Relaxed structures from a DFT study of S on Sn's site in free-standing monolayer SnS (puckered)

They can include metastable forms and reference structures, such as a clean host or a free molecule. Learned potentials proposed many of the starting structures, and made any amorphous part.

A slab (S51Sn49), relaxed in HSE06:
100
Lattice="19.8228 0 0 0 22.1929 0 0 0 19" pbc="T T F"
Sn 7.922 13.241 7.916
Sn 11.912 13.274 7.913
Sn 7.885 17.698 7.94
Sn 11.828 17.687 7.901
Sn 15.797 17.716 7.935
Sn 3.916 22.14 7.906
Sn 11.855 0.013 8.017
Sn 7.899 0.093 8.038
Sn 11.934 4.443 8.046
Sn 7.986 4.529 8.016
Sn 15.93 8.772 8.043
Sn 3.948 8.885 8.033
Sn 7.971 8.901 7.969
Sn 11.954 8.859 7.997
Sn 3.935 13.268 7.965
Sn 15.872 13.316 7.953
Sn 19.808 13.305 7.987
Sn 3.944 17.709 7.979
Sn 19.808 17.783 8.002
Sn 15.783 22.114 8.023
Sn 3.999 4.592 8.133
Sn 19.814 8.833 8.077
Sn 15.896 4.399 8.168
Sn 19.676 22.115 8.171
S 5.916 11.531 8.344
S 9.907 11.514 8.305
S 13.916 11.561 8.328
S 13.762 15.929 8.257
S 5.924 15.959 8.324
S 9.837 15.964 8.302
S 17.852 16.039 8.34
S 17.705 20.3 8.347
S 9.927 2.737 8.415
S 5.974 2.844 8.403
Sn 0.007 4.422 8.365
S 13.927 7.098 8.44
S 5.964 7.172 8.394
S 9.956 7.159 8.404
S 1.956 11.544 8.387
S 17.834 11.584 8.391
S 1.965 16.012 8.369
S 13.801 20.417 8.361
S 1.979 20.462 8.406
S 5.897 20.535 8.431
S 9.836 20.509 8.361
S 13.884 2.686 8.471
S 17.915 7.001 8.511
S 1.963 7.153 8.515
S 17.888 2.672 8.618
S 2.188 2.639 8.754
S 7.912 13.729 10.434
S 11.857 13.735 10.424
S 15.705 18.05 10.437
S 11.793 18.178 10.424
S 11.851 0.455 10.545
S 4.052 0.571 10.479
S 7.959 4.98 10.543
S 15.883 9.35 10.532
S 3.97 9.379 10.546
S 7.949 9.385 10.481
S 11.931 9.389 10.503
S 3.95 13.768 10.483
S 19.807 13.809 10.5
S 15.841 13.857 10.463
S 3.978 18.169 10.501
S 7.89 18.202 10.467
S 0.017 18.274 10.533
S 15.768 0.375 10.56
S 7.914 0.571 10.556
S 11.912 4.937 10.565
S 4.036 5.098 10.618
S 19.8 9.386 10.582
S 19.525 0.032 10.685
S 2.545 1.993 10.676
S 15.86 4.901 10.68
S 0.052 4.931 10.827
Sn 9.941 11.137 10.844
Sn 5.943 15.48 10.848
Sn 9.903 15.452 10.828
Sn 13.854 15.588 10.802
Sn 9.937 2.251 10.937
Sn 6.031 2.395 10.919
Sn 9.954 6.697 10.931
Sn 6.009 6.796 10.939
Sn 1.974 11.12 10.918
Sn 5.97 11.114 10.881
Sn 13.903 11.118 10.86
Sn 17.827 11.124 10.918
Sn 1.972 15.516 10.888
Sn 17.812 15.58 10.865
Sn 13.84 19.825 10.873
Sn 5.932 19.87 10.916
Sn 9.88 19.947 10.861
Sn 1.988 19.955 10.926
Sn 17.842 20.046 10.923
Sn 13.846 2.151 10.977
Sn 13.899 6.658 10.978
Sn 17.825 1.957 11.099
Sn 17.853 6.631 11.064
Sn 2.019 6.741 11.058

A slab (S51Sn49), relaxed in HSE06:
100
Lattice="19.8228 0 0 0 22.1929 0 0 0 19" pbc="T T F"
S 1.983 7.257 7.599
S 1.985 3.094 7.755
Sn 4.148 9.079 7.867
Sn 19.641 9.076 7.865
Sn 4.177 4.64 7.97
Sn 19.614 4.641 7.971
Sn 8.058 9.023 8.137
Sn 15.733 9.023 8.138
Sn 11.895 8.893 8.167
Sn 0.023 13.43 8.218
Sn 3.944 13.428 8.218
Sn 11.896 13.421 8.25
Sn 7.896 4.346 8.267
Sn 15.894 4.345 8.268
Sn 11.896 4.399 8.259
Sn 7.959 13.36 8.251
Sn 15.834 13.359 8.25
S 6.033 7.306 8.388
S 17.757 7.303 8.388
Sn 11.895 17.422 8.383
Sn 7.876 17.831 8.404
Sn 15.915 17.832 8.404
Sn 0.009 17.874 8.417
Sn 3.959 17.874 8.417
Sn 7.986 21.972 8.407
Sn 15.804 21.972 8.408
S 5.829 11.543 8.526
S 17.962 11.544 8.525
S 1.983 11.62 8.455
Sn 11.895 22.099 8.466
Sn 0.102 0.059 8.573
Sn 3.863 0.06 8.573
S 9.916 7.18 8.561
S 13.874 7.181 8.561
S 9.871 11.616 8.6
S 13.92 11.614 8.599
S 9.904 2.685 8.694
S 13.886 2.683 8.696
S 9.915 15.688 8.69
S 13.875 15.689 8.69
S 1.984 16.088 8.727
S 5.916 16.053 8.711
S 17.874 16.055 8.711
S 5.801 2.722 8.76
S 17.99 2.723 8.762
S 6.199 20.117 8.803
S 17.592 20.117 8.804
S 9.992 20.313 8.87
S 13.797 20.314 8.87
S 1.983 20.376 8.874
S 1.983 1.848 9.401
Sn 1.984 7.035 9.984
S 3.742 5.327 10.45
S 0.298 8.98 10.436
S 3.666 8.98 10.439
S 0.228 5.326 10.451
S 7.86 5.033 10.72
S 15.929 5.034 10.721
S 11.895 9.397 10.684
S 7.916 9.459 10.676
S 15.875 9.458 10.676
S 11.895 4.976 10.757
S 7.746 13.585 10.817
S 11.896 13.607 10.806
S 16.046 13.584 10.816
S 0.046 13.788 10.754
S 3.921 13.786 10.754
S 7.964 0.486 10.89
S 11.894 0.546 10.946
S 15.826 0.485 10.891
Sn 5.932 6.889 10.935
Sn 17.858 6.889 10.935
Sn 1.981 10.982 10.921
S 11.895 17.85 10.934
S 8.117 17.866 10.929
S 15.673 17.867 10.929
Sn 6.106 11.326 11.029
Sn 17.685 11.325 11.028
S 3.988 18.224 10.963
S 19.804 18.224 10.964
S 4.287 -0.001 11.074
S 19.505 0 11.074
Sn 9.893 6.706 11.09
Sn 13.896 6.707 11.089
Sn 9.977 11.166 11.121
Sn 13.813 11.166 11.12
Sn 9.907 2.259 11.231
Sn 13.883 2.258 11.233
Sn 9.888 15.427 11.213
Sn 13.903 15.428 11.212
Sn 5.871 15.546 11.208
Sn 17.917 15.547 11.208
Sn 1.984 15.551 11.217
Sn 17.9 2.05 11.285
Sn 5.89 2.051 11.283
Sn 5.933 20.046 11.342
Sn 17.859 20.046 11.343
Sn 9.93 19.639 11.355
Sn 13.859 19.639 11.355
Sn 1.984 19.958 11.401

A slab (S51Sn49, charge +1, net moment 1 μB), relaxed in HSE06:
100
Lattice="19.8228 0 0 0 22.1929 0 0 0 19" pbc="T T F"
S 1.969 3.024 7.649
Sn 15.695 0.064 7.834
Sn 19.647 4.647 7.838
S 17.692 20.389 7.79
Sn 4.132 4.624 7.927
Sn 15.808 4.398 7.979
Sn 11.767 4.451 8.044
Sn 7.831 4.34 8.126
Sn 15.807 8.898 8.123
Sn 19.819 8.914 8.082
Sn 0.051 17.608 8.063
Sn 11.753 22.103 8.11
Sn 0.164 0.122 8.195
Sn 11.851 8.839 8.194
Sn 3.987 8.935 8.159
Sn 7.932 8.928 8.233
Sn 0 13.297 8.224
Sn 15.831 13.258 8.225
Sn 15.825 17.728 8.183
Sn 7.916 21.952 8.248
S 13.781 2.703 8.332
S 17.877 2.657 8.286
Sn 3.993 13.341 8.319
Sn 11.911 13.306 8.339
Sn 3.874 0.034 8.362
S 1.998 7.182 8.407
S 17.816 7.178 8.427
Sn 7.959 13.386 8.412
Sn 11.952 17.774 8.379
Sn 3.984 17.861 8.377
S 5.814 2.62 8.498
S 9.836 2.661 8.481
S 9.857 7.108 8.547
S 13.854 7.09 8.47
S 13.814 20.495 8.476
S 5.962 7.204 8.557
S 13.862 11.511 8.61
S 2.01 11.609 8.617
S 17.838 11.556 8.569
S 17.8 16.01 8.58
S 1.954 20.375 8.571
S 5.979 11.633 8.73
S 9.915 11.613 8.729
S 2.002 16.005 8.688
S 9.892 20.264 8.744
S 13.929 16.041 8.83
S 6.017 16.13 8.82
S 9.965 16.058 8.787
S 6.276 19.948 8.755
Sn 7.95 17.812 8.863
S 2.061 1.769 9.287
Sn 17.971 20.007 10.122
S 15.786 0.527 10.367
S 0.005 4.845 10.369
S 15.886 4.802 10.51
S 3.902 4.87 10.457
S 11.849 0.502 10.596
S 7.856 4.831 10.648
S 11.868 4.856 10.581
S 0 9.293 10.624
S 19.705 18.345 10.573
S 7.895 0.477 10.713
S 3.948 9.316 10.708
S 11.894 9.251 10.735
S 15.855 9.266 10.661
S 16.048 18.665 10.727
S 19.185 22.011 10.741
Sn 17.737 2.229 10.81
S 7.934 9.311 10.78
S 15.893 13.684 10.766
S 19.793 13.759 10.758
Sn 13.809 2.277 10.864
Sn 1.945 6.558 10.913
Sn 17.893 6.555 10.921
S 11.978 13.702 10.865
S 3.948 13.826 10.853
S 3.891 18.291 10.904
S 12.069 18.349 10.888
S 4.246 22.145 10.869
Sn 5.821 2.116 11.044
Sn 9.834 2.248 11.019
Sn 5.845 6.555 11.05
Sn 13.88 6.567 10.977
S 7.952 13.858 10.957
Sn 9.847 6.568 11.052
Sn 1.958 11.01 11.127
Sn 13.876 10.995 11.131
Sn 17.83 10.995 11.088
Sn 17.825 15.467 11.113
Sn 1.969 20.104 11.131
Sn 13.879 20.32 11.051
Sn 5.935 11.007 11.219
Sn 9.938 10.999 11.226
Sn 1.95 15.496 11.202
Sn 13.917 15.365 11.308
Sn 9.955 15.572 11.341
S 8.199 18.004 11.288
Sn 10.028 19.942 11.332
Sn 5.87 20.075 11.327
Sn 5.944 15.539 11.351

A slab (S51Sn49, charge -1, net moment 1 μB), relaxed in HSE06:
100
Lattice="19.8228 0 0 0 22.1929 0 0 0 19" pbc="T T F"
Sn 11.913 17.632 7.839
Sn 7.931 13.25 7.911
Sn 11.871 13.243 7.873
Sn 15.865 13.261 7.898
Sn 7.969 17.689 7.89
Sn 15.849 17.662 7.878
Sn 11.887 8.797 8.043
Sn 15.832 8.868 8.019
Sn 0.03 13.287 7.957
Sn 3.988 13.288 7.969
Sn 0.03 17.745 7.982
Sn 3.996 17.753 7.977
Sn 11.935 0.008 8.065
Sn 15.883 -0.001 8.102
Sn 3.985 8.83 8.11
Sn 7.902 8.761 8.08
Sn 0.018 8.887 8.09
Sn 7.98 22.155 8.067
Sn 11.928 4.408 8.179
Sn 19.79 4.544 8.238
S 9.96 15.898 8.21
S 13.86 15.87 8.2
Sn 19.818 22.035 8.222
Sn 4.043 22.103 8.222
Sn 7.902 4.388 8.262
Sn 15.932 4.406 8.252
S 9.879 11.486 8.3
S 13.885 11.531 8.298
S 17.872 11.549 8.343
S 2.013 16 8.336
S 5.966 15.977 8.282
S 17.869 15.971 8.271
S 6.052 20.345 8.346
S 17.793 20.314 8.322
S 9.963 20.444 8.347
S 13.905 20.451 8.344
S 2.009 11.548 8.383
S 5.95 11.543 8.372
Sn 3.944 4.413 8.472
S 9.902 7.065 8.499
S 13.888 7.096 8.482
S 17.828 7.189 8.491
S 2.025 20.343 8.458
S 9.929 2.684 8.558
S 13.935 2.691 8.558
S 5.9 7.018 8.557
S 2.004 7.168 8.578
S 5.896 2.672 8.699
S 17.973 2.713 8.657
S 1.793 2.69 8.958
S 11.887 13.719 10.372
S 7.954 13.791 10.411
S 15.867 13.777 10.402
S 15.78 18.032 10.381
S 8.036 18.07 10.386
S 11.931 18.114 10.354
S 11.893 9.392 10.526
S 15.84 9.434 10.513
S 0.015 13.801 10.462
S 3.995 13.804 10.474
S 4.032 18.167 10.499
S 19.817 18.153 10.509
S 8.008 0.355 10.609
S 11.947 0.4 10.6
S 15.924 0.392 10.619
S 0.002 9.434 10.588
S 3.993 9.414 10.603
S 7.925 9.355 10.558
S 4.187 0.033 10.725
S 11.912 4.914 10.687
S 15.88 4.973 10.738
S 19.758 5.178 10.713
Sn 13.869 15.508 10.745
S 7.946 4.914 10.762
Sn 9.912 11.129 10.839
Sn 13.851 11.172 10.84
Sn 9.933 15.525 10.755
Sn 17.833 15.549 10.8
Sn 5.995 15.562 10.811
Sn 9.939 19.802 10.839
Sn 13.914 19.827 10.833
S 19.632 22.065 10.757
S 1.32 2.276 10.865
S 3.938 4.989 10.916
Sn 5.982 11.139 10.907
Sn 2.003 11.167 10.916
Sn 17.819 11.173 10.88
Sn 2.006 15.536 10.851
Sn 17.849 19.92 10.865
Sn 5.95 19.988 10.905
Sn 9.968 2.1 11.046
Sn 9.928 6.646 11.038
Sn 13.882 6.671 11.02
Sn 17.781 6.833 11.043
Sn 2.017 19.884 10.981
Sn 13.98 2.076 11.051
Sn 18.219 2.061 11.129
Sn 5.963 6.672 11.11
Sn 1.964 6.797 11.124
Sn 5.919 1.91 11.161

A slab (S51Sn49, charge -1, net moment 1 μB), relaxed in HSE06:
100
Lattice="19.8228 0 0 0 22.1929 0 0 0 19" pbc="T T F"
Sn 3.954 13.309 7.914
Sn 7.934 13.283 7.882
Sn 11.905 13.311 7.858
Sn 15.859 13.326 7.88
Sn 19.817 13.327 7.91
Sn 7.916 17.749 7.911
Sn 11.87 17.733 7.875
Sn 0 17.807 7.943
Sn 15.835 17.751 7.883
Sn 11.881 0.011 8.017
Sn 11.911 8.811 7.978
Sn 15.887 8.816 7.985
Sn 19.811 8.833 8.001
Sn 3.948 8.861 7.993
Sn 7.951 8.878 7.963
Sn 3.969 17.781 7.976
Sn 3.95 22.175 8.014
Sn 15.833 22.165 8.011
Sn 7.914 0.061 8.146
Sn 3.891 4.42 8.129
Sn 11.885 4.425 8.096
Sn 15.931 4.378 8.139
Sn 19.783 22.176 8.146
Sn 0.108 4.303 8.248
Sn 7.869 4.419 8.156
S 9.874 16.003 8.247
S 13.823 15.967 8.201
S 1.975 11.585 8.312
S 5.932 11.568 8.293
S 9.918 11.562 8.267
S 13.887 11.585 8.264
S 17.839 11.597 8.295
S 1.984 16.046 8.304
S 5.948 16.011 8.29
S 17.859 16.041 8.256
S 13.845 20.443 8.33
S 17.766 20.376 8.306
S 9.9 20.468 8.338
S 9.909 7.108 8.408
S 13.903 7.091 8.402
S 17.854 7.098 8.441
S 5.97 7.189 8.403
S 2.004 20.434 8.4
S 9.882 2.713 8.503
S 13.885 2.697 8.469
S 1.963 7.144 8.46
S 5.926 20.478 8.477
S 17.906 2.625 8.564
S 5.85 2.703 8.595
S 2.07 2.676 8.699
S 3.961 13.81 10.427
S 7.932 13.773 10.393
S 11.885 13.796 10.363
S 15.854 13.848 10.385
S 19.813 13.827 10.417
S 15.784 18.103 10.384
S 7.962 18.185 10.441
S 11.863 18.171 10.392
S 11.897 0.427 10.548
S 15.814 0.389 10.549
S 3.962 9.418 10.492
S 7.955 9.43 10.462
S 11.914 9.395 10.465
S 15.855 9.412 10.471
S 19.803 9.423 10.496
S -0.002 18.249 10.466
S 3.988 18.162 10.505
S 4.092 0.195 10.611
S 11.906 4.946 10.602
S 15.877 4.912 10.635
S 7.901 4.976 10.647
S 4.008 5.121 10.613
S 19.65 0.095 10.656
S 7.987 0.406 10.65
S 0.017 4.968 10.711
Sn 13.877 15.603 10.738
Sn 5.962 11.149 10.824
Sn 1.968 11.153 10.839
Sn 9.943 11.162 10.8
Sn 13.88 11.152 10.795
Sn 17.824 11.162 10.824
Sn 5.958 15.519 10.804
Sn 9.924 15.513 10.771
Sn 1.974 15.553 10.815
Sn 17.821 15.593 10.779
Sn 13.884 19.841 10.834
Sn 9.92 19.98 10.846
Sn 9.918 6.681 10.941
Sn 13.905 6.661 10.937
Sn 5.963 6.812 10.945
Sn 1.989 19.954 10.922
Sn 17.889 20.07 10.861
Sn 9.893 2.123 11.008
Sn 13.875 2.145 10.966
Sn 1.971 6.74 11.004
Sn 17.86 6.662 10.979
Sn 5.998 19.826 10.964
S 3.05 1.887 11.142
Sn 17.907 1.974 11.053
Sn 5.711 2.335 11.114

A slab (S51Sn49, charge -2), relaxed in HSE06:
100
Lattice="19.8228 0 0 0 22.1929 0 0 0 19" pbc="T T F"
S 1.967 3.091 7.673
Sn 4.154 4.649 7.991
Sn 19.611 4.644 7.988
Sn 7.906 4.384 8.191
Sn 15.875 4.382 8.197
Sn 11.889 4.47 8.186
Sn 3.963 8.968 8.218
Sn 19.811 8.967 8.218
Sn 7.93 8.998 8.262
Sn 11.886 8.965 8.253
Sn 15.84 8.998 8.264
Sn 7.903 13.35 8.324
Sn 11.885 13.378 8.317
Sn 15.87 13.35 8.327
Sn 11.887 17.503 8.282
Sn 7.946 21.987 8.252
Sn 15.826 21.984 8.252
Sn 11.885 22.087 8.301
Sn 0.003 13.392 8.362
Sn 3.943 13.393 8.36
Sn 3.945 17.847 8.426
Sn 7.898 17.761 8.368
Sn 15.868 17.764 8.373
Sn 19.816 17.85 8.424
Sn 0.095 0.049 8.466
Sn 3.863 0.041 8.472
S 5.882 2.685 8.549
S 1.976 7.213 8.489
S 9.922 2.724 8.561
S 13.854 2.724 8.562
S 17.892 2.678 8.553
S 5.94 7.238 8.575
S 9.899 7.224 8.572
S 13.873 7.222 8.574
S 17.83 7.24 8.581
S 1.973 11.631 8.691
S 5.891 11.619 8.695
S 9.826 11.576 8.661
S 13.944 11.577 8.661
S 17.879 11.617 8.698
S 9.966 15.771 8.678
S 13.804 15.77 8.683
S 5.895 16.049 8.741
S 17.871 16.05 8.745
S 6.173 20.14 8.705
S 17.596 20.142 8.71
S 9.954 20.345 8.71
S 13.814 20.345 8.713
S 1.971 16.083 8.798
S 1.975 20.382 8.794
S 1.976 1.814 9.292
S 0.036 4.888 10.502
S 3.92 4.896 10.507
S 7.969 0.509 10.72
S 15.797 0.507 10.721
S 7.902 4.946 10.682
S 15.87 4.947 10.687
S 11.886 4.975 10.69
S 3.936 9.35 10.75
S 11.884 0.523 10.775
S 0.014 9.348 10.751
S 7.889 9.353 10.787
S 11.885 9.405 10.774
S 15.881 9.351 10.79
S 11.884 13.583 10.839
S 7.866 13.784 10.849
S 11.883 18.068 10.803
S 0.005 13.823 10.88
S 3.939 13.821 10.879
S 15.901 13.783 10.853
S 8.112 17.93 10.875
S 15.658 17.934 10.88
S 3.977 18.3 10.946
S 19.79 18.304 10.946
S 4.293 0.052 10.967
S 19.481 0.054 10.961
Sn 1.973 6.588 10.98
Sn 5.899 2.119 11.089
Sn 17.868 2.116 11.091
Sn 9.909 2.247 11.084
Sn 13.861 2.248 11.085
Sn 5.864 6.616 11.057
Sn 17.916 6.608 11.059
Sn 9.875 6.69 11.071
Sn 13.897 6.693 11.073
Sn 1.975 11.077 11.186
Sn 5.921 11.071 11.191
Sn 9.902 11.149 11.171
Sn 13.868 11.147 11.172
Sn 17.851 11.069 11.193
Sn 9.899 15.477 11.209
Sn 13.867 15.474 11.212
Sn 9.91 19.757 11.219
Sn 13.857 19.759 11.222
Sn 5.943 20.099 11.241
Sn 17.825 20.107 11.244
Sn 1.972 15.558 11.286
Sn 5.938 15.573 11.251
Sn 17.827 15.576 11.254
Sn 1.97 20.029 11.327

A slab (S51Sn49, charge -2), relaxed in HSE06:
100
Lattice="19.8228 0 0 0 22.1929 0 0 0 19" pbc="T T F"
Sn 11.878 13.261 7.449
Sn 11.871 17.647 7.429
Sn 7.914 13.229 7.463
Sn 15.858 13.296 7.533
Sn 7.929 17.688 7.457
Sn 0.001 13.318 7.604
Sn 3.957 13.283 7.563
Sn 3.961 17.814 7.627
Sn 15.832 17.78 7.574
S 9.898 15.887 7.74
Sn 0.001 17.863 7.716
Sn 11.919 8.739 7.785
Sn 7.918 8.755 7.789
Sn 15.844 8.829 7.806
S 13.844 15.928 7.79
S 5.925 15.998 7.838
Sn 7.931 0.066 7.897
Sn 11.895 0.072 7.9
Sn 3.944 8.803 7.857
Sn 19.819 8.841 7.882
S 9.888 11.504 7.888
S 13.889 11.565 7.933
S 17.848 16.071 7.929
S 5.914 11.528 7.964
S 1.968 11.575 8.033
S 17.855 11.579 8.013
S 1.984 16.067 7.958
Sn 3.974 0.001 8.1
S 6.016 20.449 8.081
S 9.913 20.529 8.065
S 13.817 20.464 8.082
Sn 15.848 22.185 8.084
Sn 7.867 4.412 8.179
Sn 11.997 4.407 8.174
S 17.761 20.329 8.217
Sn 19.772 22.133 8.162
S 9.919 7.05 8.3
S 5.915 7.074 8.343
S 13.912 7.063 8.342
S 2.003 20.408 8.284
Sn 0.03 4.346 8.392
Sn 3.837 4.368 8.435
S 1.973 7.152 8.449
S 17.81 7.186 8.38
S 9.924 2.74 8.495
Sn 16.098 4.278 8.465
S 5.87 2.698 8.678
S 13.991 2.682 8.665
S 18.096 2.612 9.188
S 1.881 2.641 9.271
S 7.923 13.794 9.94
S 11.862 13.776 9.927
S 11.841 18.039 9.93
S 3.981 13.837 10.048
S 15.842 13.851 10.017
S 7.992 18.033 9.951
S 19.816 13.872 10.093
S 15.71 18.038 10.075
S 4.048 18.132 10.146
S 7.937 9.467 10.226
S 11.888 9.488 10.213
S 3.978 9.511 10.307
S 15.82 9.541 10.256
S 19.812 9.541 10.337
Sn 9.903 15.565 10.297
Sn 13.836 15.603 10.34
S 0.004 18.13 10.252
Sn 9.913 11.253 10.443
Sn 5.981 15.591 10.373
Sn 17.806 15.624 10.446
S 7.989 0.34 10.461
S 11.851 0.336 10.463
Sn 5.981 11.25 10.515
Sn 13.83 11.29 10.485
Sn 1.999 15.6 10.468
Sn 9.909 19.717 10.506
S 15.703 0.023 10.603
S 11.906 5.003 10.649
Sn 1.997 11.277 10.578
Sn 17.803 11.287 10.559
Sn 5.938 19.939 10.61
Sn 13.879 19.855 10.582
S 4.188 22.169 10.603
S 7.937 5.021 10.653
S 19.747 5.32 10.743
S 19.691 21.91 10.664
S 15.87 5.123 10.837
S 3.978 5.152 10.82
Sn 1.997 19.876 10.787
Sn 17.834 19.922 10.769
Sn 9.923 2.07 10.947
Sn 9.923 6.748 10.858
Sn 5.984 6.829 10.908
Sn 13.855 6.799 10.904
Sn 1.985 6.924 11.013
Sn 17.776 6.991 10.952
Sn 13.941 1.845 11.082
Sn 5.901 1.85 11.093
S 1.649 2.589 11.307
Sn 18.969 2.045 11.571

A slab (S51Sn49, charge -1, net moment 1 μB), relaxed in HSE06:
100
Lattice="19.8228 0 0 0 22.1929 0 0 0 19" pbc="T T F"
S 1.994 3.067 7.722
Sn 4.154 4.638 8.019
Sn 19.641 4.649 7.998
Sn 15.762 22.122 8.063
Sn 7.87 4.371 8.211
Sn 15.846 4.405 8.163
Sn 11.844 4.468 8.187
Sn 19.818 8.928 8.221
S 17.671 20.304 8.248
Sn 7.916 21.961 8.236
Sn 11.822 22.115 8.201
Sn 0.149 0.098 8.348
Sn 11.868 8.923 8.287
Sn 15.828 8.949 8.27
Sn 3.975 8.964 8.254
Sn 7.939 8.972 8.305
Sn 15.852 13.247 8.311
Sn 19.817 13.326 8.34
Sn 11.916 17.549 8.294
Sn 15.827 17.717 8.262
Sn 19.806 17.759 8.296
Sn 3.884 0.019 8.439
Sn 3.951 13.381 8.379
Sn 7.919 13.399 8.384
Sn 11.895 13.358 8.371
Sn 3.94 17.826 8.399
Sn 7.901 17.757 8.36
S 13.835 2.716 8.514
S 17.874 2.682 8.484
S 1.999 7.193 8.515
S 5.855 2.652 8.561
S 9.883 2.708 8.552
S 5.964 7.245 8.626
S 9.879 7.171 8.619
S 13.85 7.177 8.592
S 17.837 7.192 8.577
S 13.807 20.415 8.563
S 13.93 11.489 8.689
S 17.871 11.549 8.693
S 1.98 11.609 8.709
S 5.919 11.641 8.74
S 9.875 11.636 8.732
S 10.047 15.769 8.703
S 13.911 15.881 8.749
S 17.825 16.021 8.682
S 6.175 20.074 8.701
S 9.94 20.331 8.674
S 1.96 20.374 8.7
S 5.89 16.043 8.759
S 1.942 16.054 8.776
S 2.053 1.795 9.344
S 0.03 4.86 10.52
S 3.935 4.889 10.544
S 15.811 0.444 10.592
S 7.939 0.473 10.711
S 11.867 0.501 10.696
S 7.883 4.892 10.718
S 11.878 4.91 10.708
S 15.864 4.901 10.671
Sn 17.82 20.093 10.691
S 0.019 9.307 10.757
S 3.949 9.349 10.79
S 15.886 9.282 10.802
S 7.917 9.374 10.834
S 11.869 9.357 10.814
S 15.909 13.71 10.837
S 11.964 18.158 10.798
S 15.832 18.295 10.781
S 19.692 18.359 10.811
S 19.404 0.002 10.861
S 11.994 13.626 10.899
S 3.92 13.834 10.904
S 7.889 13.844 10.91
S 19.798 13.793 10.861
S 8.163 17.901 10.874
S 3.922 18.288 10.921
S 4.275 22.173 10.949
Sn 17.819 2.128 11.007
Sn 13.846 2.209 11.025
Sn 1.971 6.569 11.011
Sn 5.873 2.085 11.095
Sn 9.875 2.22 11.073
Sn 5.87 6.592 11.109
Sn 9.867 6.626 11.116
Sn 13.887 6.638 11.092
Sn 17.903 6.583 11.066
Sn 13.843 19.994 11.102
Sn 1.966 11.049 11.209
Sn 17.846 11.01 11.201
Sn 5.925 11.081 11.234
Sn 9.911 11.114 11.235
Sn 13.877 11.076 11.205
Sn 17.815 15.517 11.201
Sn 9.898 15.577 11.237
Sn 9.931 19.786 11.199
Sn 1.96 20.065 11.24
Sn 5.922 20.062 11.24
Sn 13.889 15.386 11.26
Sn 1.946 15.533 11.273
Sn 5.927 15.599 11.278

A slab (S51Sn49, charge +2), relaxed in rev-vdW-DF2:
100
Lattice="20.2639 0 0 0 21.2164 0 0 0 19" pbc="T T F"
Sn 4.036 21.141 7.823
Sn 16.028 0.224 7.948
Sn 0.034 16.883 7.927
S 18.247 19.549 7.887
Sn 12.061 0.071 8.024
Sn 8.113 4.342 8.047
Sn 4.155 4.496 8.029
Sn 8.073 0.131 8.079
Sn 12.108 4.348 8.092
Sn 16.188 4.336 8.124
Sn 20.157 4.447 8.142
Sn 4.066 8.589 8.149
Sn 8.147 8.594 8.149
Sn 20.256 12.712 8.127
Sn 4.069 16.96 8.103
Sn 8.102 17.004 8.127
Sn 16.169 17.029 8.066
Sn 12.175 8.544 8.182
Sn 16.211 8.522 8.163
Sn 0.028 8.553 8.151
Sn 4.075 12.747 8.156
Sn 8.144 12.799 8.192
Sn 12.193 12.782 8.199
Sn 16.209 12.751 8.153
Sn 12.125 17.1 8.154
S 2.162 2.597 8.305
Sn 0.023 0.155 8.364
S 6.08 2.571 8.386
S 1.997 19.466 8.403
S 14.151 19.524 8.43
S 10.114 2.511 8.471
S 14.155 2.518 8.452
S 18.261 2.503 8.499
S 14.207 6.705 8.548
S 18.27 6.694 8.544
S 2.041 6.777 8.542
S 6.137 6.813 8.528
S 2.019 15.185 8.51
S 6.081 15.184 8.538
S 18.207 15.236 8.468
S 6.002 19.524 8.481
S 10.066 19.493 8.481
S 10.146 6.746 8.553
S 2.025 10.954 8.566
S 6.108 10.996 8.584
S 10.205 11.012 8.605
S 14.184 10.962 8.585
S 18.215 10.966 8.565
S 10.116 15.272 8.578
S 14.211 15.325 8.587
S 2.107 1.798 10.234
Sn 18.299 19.092 10.274
S 3.831 0.575 10.409
S 16.175 0.354 10.539
S 20.188 17.43 10.525
S 8.03 0.439 10.642
S 12.124 0.378 10.61
S 8.084 4.588 10.65
S 4.112 4.668 10.601
S 0.036 4.561 10.7
S 12.162 4.588 10.68
S 16.232 4.551 10.712
S 16.223 8.814 10.737
S 20.256 8.83 10.733
S 4.082 8.861 10.733
S 8.155 8.883 10.735
S 4.033 13.101 10.74
S 16.203 13.122 10.727
S 20.25 13.086 10.698
S 4.035 17.324 10.667
S 8.026 17.414 10.711
S 12.132 17.46 10.715
S 16.374 17.628 10.703
S 12.182 8.815 10.769
S 8.139 13.126 10.767
S 12.205 13.181 10.785
Sn 14.115 2.196 11.023
Sn 6.05 2.392 10.969
Sn 6.043 19.133 11.047
Sn 2.039 19.165 10.991
Sn 14.06 19.385 11.029
S 19.681 20.979 10.975
Sn 10.042 2.209 11.051
Sn 18.072 2.188 11.071
Sn 2.031 6.343 11.114
Sn 18.306 6.349 11.13
Sn 10.13 6.396 11.115
Sn 14.187 6.384 11.123
Sn 6.058 6.451 11.102
Sn 2.031 10.611 11.146
Sn 18.244 10.614 11.146
Sn 2.036 14.84 11.092
Sn 6.086 14.898 11.125
Sn 14.195 14.912 11.145
Sn 18.249 14.875 11.063
Sn 10.079 19.235 11.071
Sn 6.106 10.645 11.159
Sn 10.161 10.64 11.177
Sn 14.216 10.602 11.161
Sn 10.145 14.942 11.156
